Relaxed crystal structures

AgCuZnSnTe4 (I-4), relaxed in r2SCAN:
{"group": "I-4", "cell": {"a": 6.237, "c": 12.491}, "sites": [["Ag", "2a", 0, 0, 0], ["Cu", "2b", 0, 0, 0.5], ["Zn", "2c", 0, 0.5, 0.25], ["Sn", "2d", 0, 0.5, 0.75], ["Te", "8g", 0.2267, 0.2461, 0.3804]]}

ZnInAsTe (R3m), relaxed in r2SCAN:
{"group": "R3m", "cell": {"a": 4.322, "c": 21.208}, "sites": [["Zn", "3a", 0, 0, 0], ["In", "3a", 0, 0, 0.4874], ["As", "3a", 0, 0, 0.1148], ["Te", "3a", 0, 0, 0.6225]]}

Sr2ZnAsN (P21/m), relaxed in r2SCAN:
{"group": "P2_1/m", "cell": {"a": 6.885, "b": 4.024, "c": 8.589, "beta": 108.11}, "sites": [["Sr", "2e", 0.1851, 0.25, 0.3767], ["Sr", "2e", 0.2015, 0.25, 0.9665], ["Zn", "2e", 0.5355, 0.25, 0.751], ["As", "2e", 0.6789, 0.25, 0.3008], ["N", "2e", 0.8265, 0.25, 0.8278]]}

Zn3BeTe4 (I-42m), relaxed in r2SCAN:
{"group": "I-42m", "cell": {"a": 6.002, "c": 11.978}, "sites": [["Be", "2a", 0, 0, 0], ["Zn", "2b", 0, 0, 0.5], ["Zn", "4d", 0, 0.5, 0.25], ["Te", "8i", 0.2368, 0.2368, 0.1198]]}

CdZn3Te4 (I-42m), relaxed in r2SCAN:
{"group": "I-42m", "cell": {"a": 6.231, "c": 12.408}, "sites": [["Cd", "2a", 0, 0, 0], ["Zn", "2b", 0, 0, 0.5], ["Zn", "4d", 0, 0.5, 0.25], ["Te", "8i", 0.262, 0.262, 0.13]]}
